Relaxed structures: Pm-3m ScPt3(110) on F-43m BN(110)

3 cells of ScPt3(110) on 8 of BN(110), with [1-11] along [001]; the film is strained by +4.9% and +4.9% in the plane and −2.8% along its normal. The learned potential PET-MAD placed the film on the substrate, for up to three pairs of terminations. DFT then relaxed up to 6 Å on each side of the interface, with the rest of the substrate held and the rest of the film rigid, and the same atoms of each slab alone.

The interface (88 B, 88 N, 45 Pt and 15 Sc atoms), relaxed in r2SCAN+rVV10:
236
Lattice="0 7.2211 0 -10.2122 0 0 0 0 40.32" pbc="T T F"
N -8.936 2.765 6.872
N -6.383 2.765 6.872
N -3.83 2.765 6.872
N -1.277 2.765 6.872
N -8.936 6.375 6.872
N -6.383 6.375 6.872
N -3.83 6.375 6.872
N -1.277 6.375 6.872
B -7.66 3.421 7.091
B -5.107 3.421 7.091
B -2.554 3.421 7.091
B -0.001 3.421 7.091
B -7.66 7.031 7.091
B -5.107 7.031 7.091
B -2.554 7.031 7.091
B -0.001 7.031 7.091
N -7.66 0.923 8.113
N -5.106 0.923 8.113
N -2.553 0.923 8.113
N 0 0.923 8.113
B -8.936 1.801 8.095
B -6.383 1.801 8.095
B -3.83 1.801 8.095
B -1.277 1.801 8.095
N -7.66 4.534 8.113
N -5.106 4.534 8.113
N -2.553 4.534 8.113
N 0 4.534 8.113
B -8.936 5.412 8.095
B -6.383 5.412 8.095
B -3.83 5.412 8.095
B -1.277 5.412 8.095
N -8.936 2.706 9.42
N -6.383 2.706 9.42
N -3.83 2.706 9.42
N -1.277 2.706 9.42
B -7.659 3.607 9.436
B -5.106 3.607 9.436
B -2.553 3.607 9.436
B 0 3.607 9.436
N -8.936 6.317 9.42
N -6.383 6.317 9.42
N -3.83 6.317 9.42
N -1.277 6.317 9.42
B -7.659 7.217 9.436
B -5.106 7.217 9.436
B -2.553 7.217 9.436
B 0 7.217 9.436
N -7.659 0.903 10.688
N -5.106 0.903 10.688
N -2.553 0.903 10.688
N 0 0.903 10.688
B -8.936 1.805 10.688
B -6.383 1.805 10.688
B -3.83 1.805 10.688
B -1.276 1.805 10.688
N -7.659 4.513 10.688
N -5.106 4.513 10.688
N -2.553 4.513 10.688
N 0 4.513 10.688
B -8.936 5.416 10.688
B -6.383 5.416 10.688
B -3.83 5.416 10.688
B -1.276 5.416 10.688
B -7.659 0 11.965
B -5.106 0 11.965
B -2.553 0 11.965
B 0 0 11.965
N -8.936 2.708 11.965
N -6.383 2.708 11.965
N -3.83 2.708 11.965
N -1.276 2.708 11.965
B -7.659 3.611 11.965
B -5.106 3.611 11.965
B -2.553 3.611 11.965
B 0 3.611 11.965
N -8.936 6.319 11.965
N -6.383 6.319 11.965
N -3.83 6.319 11.965
N -1.276 6.319 11.965
N -7.659 0.903 13.242
N -5.106 0.903 13.242
N -2.553 0.903 13.242
N 0 0.903 13.242
B -8.936 1.805 13.242
B -6.383 1.805 13.242
B -3.83 1.805 13.242
B -1.276 1.805 13.242
N -7.659 4.513 13.242
N -5.106 4.513 13.242
N -2.553 4.513 13.242
N 0 4.513 13.242
B -8.936 5.416 13.242
B -6.383 5.416 13.242
B -3.83 5.416 13.242
B -1.276 5.416 13.242
B -7.659 0 14.518
B -5.106 0 14.518
B -2.553 0 14.518
B 0 0 14.518
N -8.936 2.708 14.518
N -6.383 2.708 14.518
N -3.83 2.708 14.518
N -1.276 2.708 14.518
B -7.659 3.611 14.518
B -5.106 3.611 14.518
B -2.553 3.611 14.518
B 0 3.611 14.518
N -8.936 6.319 14.518
N -6.383 6.319 14.518
N -3.83 6.319 14.518
N -1.276 6.319 14.518
N -7.659 0.903 15.795
N -5.106 0.903 15.795
N -2.553 0.903 15.795
N 0 0.903 15.795
B -8.936 1.805 15.795
B -6.383 1.805 15.795
B -3.83 1.805 15.795
B -1.276 1.805 15.795
N -7.659 4.513 15.795
N -5.106 4.513 15.795
N -2.553 4.513 15.795
N 0 4.513 15.795
B -8.936 5.416 15.795
B -6.383 5.416 15.795
B -3.83 5.416 15.795
B -1.276 5.416 15.795
B -2.551 7.208 17.047
N -8.935 2.709 17.065
N -6.379 2.717 17.061
N -3.828 2.705 17.065
N -1.28 2.711 17.071
B -7.66 3.608 17.063
B -5.097 3.609 17.061
B -2.556 3.608 17.07
B 0 3.607 17.066
N -8.935 6.312 17.066
N -6.382 6.309 17.067
N -3.829 6.315 17.08
N -1.276 6.311 17.06
B -10.21 7.215 17.065
B -7.658 7.208 17.055
B -5.111 7.214 17.073
N -5.119 0.912 18.343
N -2.553 0.929 18.343
N -0.005 0.919 18.336
B -6.378 1.803 18.346
N -7.658 0.923 18.353
B -8.939 1.773 18.353
B -3.844 1.77 18.351
B -1.263 1.804 18.356
N -7.658 4.521 18.372
N -5.101 4.532 18.374
N -2.552 4.519 18.388
N -0.007 4.517 18.373
B -8.954 5.414 18.395
B -6.384 5.388 18.366
B -3.837 5.42 18.411
B -1.278 5.386 18.36
B -7.687 7.094 19.44
B -2.572 7.098 19.387
N -8.91 2.744 19.538
N -3.808 2.737 19.519
B -10.189 3.5 19.528
B -7.646 3.477 19.485
B -5.082 3.502 19.495
B -2.544 3.474 19.528
N -6.408 6.343 19.542
N -1.306 6.356 19.528
N -6.355 2.717 19.601
N -1.25 2.696 19.639
N -8.966 6.397 19.571
N -3.841 6.422 19.647
B -5.161 7.213 19.624
B -0.028 7.187 19.577
Pt -0.64 1.232 21.358
Pt -5.786 1.369 21.363
Pt -8.992 3.688 21.43
Pt -4.007 3.468 21.475
Pt -2.112 6.039 21.468
Pt -7.229 6.144 21.486
Sc -4.769 6.077 22.609
Sc -8.252 1.281 22.683
Sc -1.416 3.685 22.694
Pt -9.915 6.112 22.71
Pt -3.097 1.238 22.828
Pt -6.523 3.689 22.801
Pt -5.674 1.185 24.033
Pt -0.548 1.297 24.052
Pt -9.09 3.719 24.061
Pt -3.961 3.716 24.062
Pt -7.433 6.111 24.088
Pt -2.317 6.056 24.076
Pt -8.229 1.284 25.402
Sc -3.125 1.263 25.444
Sc -6.52 3.658 25.432
Pt -1.408 3.673 25.416
Sc -9.934 6.095 25.406
Pt -4.84 6.061 25.391
Pt -5.67 1.262 26.777
Pt -0.564 1.262 26.777
Pt -9.074 3.669 26.777
Pt -3.968 3.669 26.777
Pt -7.372 6.076 26.777
Pt -2.266 6.076 26.777
Sc -8.223 1.262 28.142
Pt -3.117 1.262 28.142
Pt -6.521 3.669 28.142
Sc -1.415 3.669 28.142
Pt -9.925 6.076 28.142
Sc -4.819 6.076 28.142
Pt -5.677 1.252 29.497
Pt -0.557 1.271 29.499
Pt -9.081 3.66 29.497
Pt -3.961 3.678 29.499
Pt -7.365 6.085 29.499
Pt -2.273 6.067 29.497
Sc -3.121 1.261 30.795
Sc -6.525 3.668 30.795
Sc -9.929 6.075 30.795
Pt -8.221 1.263 30.863
Pt -1.413 3.67 30.863
Pt -4.817 6.077 30.863
Pt -5.691 1.231 32.353
Pt -0.544 1.29 32.351
Pt -9.095 3.638 32.353
Pt -3.948 3.698 32.351
Pt -2.287 6.046 32.353
Pt -7.352 6.105 32.351
Pt -3.117 1.26 33.305
Pt -6.521 3.667 33.305
Pt -9.925 6.074 33.305
Sc -8.225 1.263 33.435
Sc -1.417 3.671 33.435
Sc -4.821 6.077 33.435

The strained slab of Pm-3m ScPt3(110) alone (45 Pt and 15 Sc atoms), relaxed in r2SCAN+rVV10:
60
Lattice="0 7.2211 0 -10.2122 0 0 0 0 25.6" pbc="T T F"
Pt -5.65 1.207 6.836
Pt -0.514 1.2 6.836
Pt -9.139 3.469 6.83
Pt -3.912 3.677 6.834
Pt -2.26 5.939 6.834
Pt -7.239 6.16 6.83
Sc -8.191 1.201 7.983
Sc -1.396 3.593 7.975
Sc -4.773 6.026 7.975
Pt -3.084 1.198 8.083
Pt -6.516 3.632 8.073
Pt -9.868 5.989 8.072
Pt -5.635 1.216 9.448
Pt -0.537 1.18 9.448
Pt -9.05 3.609 9.44
Pt -3.947 3.6 9.445
Pt -7.335 6.009 9.44
Pt -2.226 6.016 9.445
Pt -8.194 1.197 10.767
Sc -3.087 1.197 10.763
Sc -6.497 3.607 10.757
Pt -1.385 3.604 10.77
Sc -9.89 6.008 10.757
Pt -4.79 6.011 10.77
Pt -5.642 1.196 12.114
Pt -0.535 1.196 12.114
Pt -9.046 3.604 12.114
Pt -3.94 3.604 12.114
Pt -7.344 6.011 12.114
Pt -2.238 6.011 12.114
Sc -8.195 1.196 13.479
Pt -3.089 1.196 13.479
Pt -6.493 3.604 13.479
Sc -1.387 3.604 13.479
Pt -9.897 6.011 13.479
Sc -4.791 6.011 13.479
Pt -5.648 1.187 14.834
Pt -0.528 1.206 14.836
Pt -9.052 3.594 14.834
Pt -3.932 3.613 14.836
Pt -7.336 6.02 14.836
Pt -2.244 6.001 14.834
Sc -3.092 1.196 16.132
Sc -6.496 3.603 16.132
Sc -9.9 6.01 16.132
Pt -8.192 1.198 16.2
Pt -1.384 3.605 16.2
Pt -4.788 6.012 16.2
Pt -5.663 1.166 17.69
Pt -0.516 1.225 17.688
Pt -9.067 3.573 17.69
Pt -3.92 3.632 17.688
Pt -7.324 6.039 17.688
Pt -2.259 5.98 17.69
Pt -3.088 1.195 18.642
Pt -6.492 3.602 18.642
Pt -9.896 6.009 18.642
Sc -8.197 1.198 18.772
Sc -1.389 3.605 18.772
Sc -4.793 6.012 18.772

The interface (88 B, 88 N, 45 Pt and 15 Sc atoms), relaxed in r2SCAN+rVV10:
236
Lattice="0 7.2211 0 -10.2122 0 0 0 0 40.32" pbc="T T F"
N -8.936 2.765 6.813
N -6.383 2.765 6.813
N -3.83 2.765 6.813
N -1.277 2.765 6.813
N -8.936 6.375 6.813
N -6.383 6.375 6.813
N -3.83 6.375 6.813
N -1.277 6.375 6.813
B -7.66 3.421 7.032
B -5.107 3.421 7.032
B -2.554 3.421 7.032
B -0.001 3.421 7.032
B -7.66 7.031 7.032
B -5.107 7.031 7.032
B -2.554 7.031 7.032
B -0.001 7.031 7.032
B -8.936 1.801 8.036
B -6.383 1.801 8.036
B -3.83 1.801 8.036
B -1.277 1.801 8.036
B -8.936 5.412 8.036
B -6.383 5.412 8.036
B -3.83 5.412 8.036
B -1.277 5.412 8.036
N -7.66 0.923 8.053
N -5.106 0.923 8.053
N -2.553 0.923 8.053
N 0 0.923 8.053
N -7.66 4.534 8.053
N -5.106 4.534 8.053
N -2.553 4.534 8.053
N 0 4.534 8.053
N -8.936 2.706 9.36
N -6.383 2.706 9.36
N -3.83 2.706 9.36
N -1.277 2.706 9.36
B -7.659 3.607 9.377
B -5.106 3.607 9.377
B -2.553 3.607 9.377
B 0 3.607 9.377
N -8.936 6.317 9.36
N -6.383 6.317 9.36
N -3.83 6.317 9.36
N -1.277 6.317 9.36
B -7.659 7.217 9.377
B -5.106 7.217 9.377
B -2.553 7.217 9.377
B 0 7.217 9.377
N -7.659 0.903 10.629
N -5.106 0.903 10.629
N -2.553 0.903 10.629
N 0 0.903 10.629
B -8.936 1.805 10.629
B -6.383 1.805 10.629
B -3.83 1.805 10.629
B -1.276 1.805 10.629
N -7.659 4.513 10.629
N -5.106 4.513 10.629
N -2.553 4.513 10.629
N 0 4.513 10.629
B -8.936 5.416 10.629
B -6.383 5.416 10.629
B -3.83 5.416 10.629
B -1.276 5.416 10.629
B -7.659 0 11.905
B -5.106 0 11.905
B -2.553 0 11.905
B 0 0 11.905
N -8.936 2.708 11.905
N -6.383 2.708 11.905
N -3.83 2.708 11.905
N -1.276 2.708 11.905
B -7.659 3.611 11.905
B -5.106 3.611 11.905
B -2.553 3.611 11.905
B 0 3.611 11.905
N -8.936 6.319 11.905
N -6.383 6.319 11.905
N -3.83 6.319 11.905
N -1.276 6.319 11.905
N -7.659 0.903 13.182
N -5.106 0.903 13.182
N -2.553 0.903 13.182
N 0 0.903 13.182
B -8.936 1.805 13.182
B -6.383 1.805 13.182
B -3.83 1.805 13.182
B -1.276 1.805 13.182
N -7.659 4.513 13.182
N -5.106 4.513 13.182
N -2.553 4.513 13.182
N 0 4.513 13.182
B -8.936 5.416 13.182
B -6.383 5.416 13.182
B -3.83 5.416 13.182
B -1.276 5.416 13.182
B -7.659 0 14.458
B -5.106 0 14.458
B -2.553 0 14.458
B 0 0 14.458
N -8.936 2.708 14.458
N -6.383 2.708 14.458
N -3.83 2.708 14.458
N -1.276 2.708 14.458
B -7.659 3.611 14.458
B -5.106 3.611 14.458
B -2.553 3.611 14.458
B 0 3.611 14.458
N -8.936 6.319 14.458
N -6.383 6.319 14.458
N -3.83 6.319 14.458
N -1.276 6.319 14.458
N -7.659 0.903 15.735
N -5.106 0.903 15.735
N -2.553 0.903 15.735
N 0 0.903 15.735
B -8.936 1.805 15.735
B -6.383 1.805 15.735
B -3.83 1.805 15.735
B -1.276 1.805 15.735
N -7.659 4.513 15.735
N -5.106 4.513 15.735
N -2.553 4.513 15.735
N 0 4.513 15.735
B -8.936 5.416 15.735
B -6.383 5.416 15.735
B -3.83 5.416 15.735
B -1.276 5.416 15.735
N -8.941 2.702 17.004
N -6.384 2.708 17.008
N -3.828 2.706 17.006
N -1.278 2.698 17.006
B -10.208 3.598 16.98
B -7.659 3.608 17.028
B -5.111 3.603 16.993
B -2.557 3.597 16.981
N -8.926 6.316 17.006
N -6.386 6.316 17.011
N -3.827 6.319 17.013
N -1.277 6.312 17.007
B -7.654 7.215 16.983
B -5.103 7.22 17.019
B -2.553 7.217 17.016
B -0.001 7.207 17.01
N -7.668 0.932 18.294
N -5.095 0.917 18.297
N -2.559 0.915 18.329
N -0.01 0.892 18.314
B -8.958 1.79 18.306
B -6.366 1.803 18.308
B -3.829 1.786 18.309
B -1.274 1.773 18.318
N -10.193 4.536 18.269
N -7.657 4.506 18.323
N -5.117 4.54 18.307
N -2.553 4.519 18.284
B -8.912 5.405 18.313
B -6.396 5.41 18.331
B -3.845 5.437 18.324
B -1.277 5.383 18.293
B -2.528 3.428 19.297
B -10.197 3.489 19.307
B -7.679 7.054 19.279
B -5.104 3.479 19.357
N -8.98 2.708 19.543
N -1.244 2.788 19.547
N -1.288 6.294 19.481
N -6.409 6.39 19.543
B -2.557 7.099 19.512
B -0.036 7.08 19.517
N -6.344 2.725 19.557
N -3.81 2.81 19.553
B -7.675 3.527 19.634
N -3.842 6.31 19.573
N -8.918 6.355 19.574
B -5.108 7.214 19.602
Pt -5.358 1.591 21.211
Pt -1.478 0.001 21.426
Pt -8.443 4.55 21.403
Sc -10.155 2.213 21.491
Sc -3.332 5.027 21.498
Sc -6.761 6.629 21.691
Pt -5.775 4.338 22.641
Pt -2.445 2.188 22.747
Pt -0.774 4.597 22.713
Pt -7.612 2.119 22.751
Pt -9.294 6.981 22.829
Pt -4.156 7.055 22.814
Sc -5.005 2.172 24.141
Sc -8.395 4.547 24.141
Pt -3.321 4.548 24.099
Pt -10.097 2.208 24.168
Pt -6.698 7.046 24.235
Sc -1.606 7.015 24.165
Pt -7.579 2.201 25.52
Pt -2.451 2.205 25.508
Pt -5.852 4.608 25.471
Pt -0.785 4.595 25.503
Pt -9.241 6.988 25.537
Pt -4.146 6.963 25.532
Sc -10.115 2.188 26.864
Pt -5.009 2.188 26.864
Pt -8.413 4.595 26.864
Sc -3.307 4.595 26.864
Sc -6.711 7.002 26.864
Pt -1.605 7.002 26.864
Pt -7.562 2.188 28.229
Pt -2.456 2.188 28.229
Pt -5.86 4.595 28.229
Pt -0.754 4.595 28.229
Pt -9.264 7.002 28.229
Pt -4.158 7.002 28.229
Pt -10.114 2.189 29.582
Sc -5.005 2.189 29.596
Sc -8.409 4.596 29.596
Pt -3.306 4.596 29.582
Pt -6.71 7.003 29.582
Sc -1.601 7.003 29.596
Pt -7.554 2.195 30.89
Pt -2.459 2.181 30.89
Pt -5.863 4.588 30.89
Pt -0.746 4.602 30.89
Pt -9.267 6.995 30.89
Pt -4.15 7.01 30.89
Pt -5.001 2.191 32.295
Pt -8.405 4.598 32.295
Pt -1.597 7.005 32.295
Sc -10.103 2.195 32.385
Sc -3.294 4.602 32.385
Sc -6.699 7.009 32.385
Pt -7.595 2.133 33.514
Pt -2.397 2.261 33.51
Pt -0.787 4.54 33.514
Pt -5.801 4.668 33.51
Pt -4.191 6.947 33.514
Pt -9.206 7.075 33.51

The strained slab of Pm-3m ScPt3(110) alone (45 Pt and 15 Sc atoms), relaxed in r2SCAN+rVV10:
60
Lattice="0 7.2211 0 -10.2122 0 0 0 0 25.6" pbc="T T F"
Sc -10.162 2.139 6.824
Sc -3.354 4.545 6.824
Sc -6.758 6.953 6.824
Pt -5.056 2.138 6.947
Pt -8.46 4.545 6.947
Pt -1.652 6.953 6.947
Pt -7.629 2.096 7.916
Pt -2.482 2.182 7.917
Pt -0.821 4.503 7.916
Pt -5.886 4.589 7.916
Pt -4.225 6.91 7.916
Pt -9.29 6.996 7.916
Pt -10.16 2.139 9.401
Pt -3.352 4.547 9.401
Pt -6.756 6.954 9.401
Sc -5.053 2.14 9.455
Sc -8.458 4.547 9.455
Sc -1.65 6.953 9.455
Pt -7.614 2.129 10.754
Pt -2.493 2.149 10.754
Pt -0.806 4.536 10.754
Pt -5.897 4.556 10.754
Pt -4.21 6.943 10.754
Pt -9.302 6.963 10.754
Sc -10.16 2.139 12.122
Pt -5.054 2.139 12.122
Pt -8.458 4.546 12.122
Sc -3.352 4.546 12.122
Sc -6.756 6.953 12.122
Pt -1.65 6.953 12.122
Pt -7.607 2.139 13.487
Pt -2.501 2.139 13.487
Pt -5.905 4.546 13.487
Pt -0.799 4.546 13.487
Pt -9.309 6.953 13.487
Pt -4.203 6.953 13.487
Pt -10.159 2.14 14.84
Pt -3.351 4.547 14.84
Pt -6.755 6.954 14.84
Sc -5.05 2.14 14.854
Sc -8.454 4.547 14.854
Sc -1.646 6.954 14.854
Pt -7.599 2.146 16.148
Pt -2.504 2.132 16.148
Pt -5.908 4.539 16.148
Pt -0.791 4.553 16.148
Pt -9.312 6.946 16.148
Pt -4.195 6.961 16.148
Sc -10.148 2.146 17.643
Pt -5.046 2.142 17.553
Pt -8.45 4.548 17.553
Sc -3.339 4.553 17.643
Sc -6.744 6.96 17.643
Pt -1.642 6.956 17.553
Pt -7.64 2.084 18.773
Pt -2.442 2.212 18.768
Pt -0.832 4.491 18.773
Pt -5.847 4.619 18.768
Pt -4.236 6.898 18.773
Pt -9.251 7.026 18.768
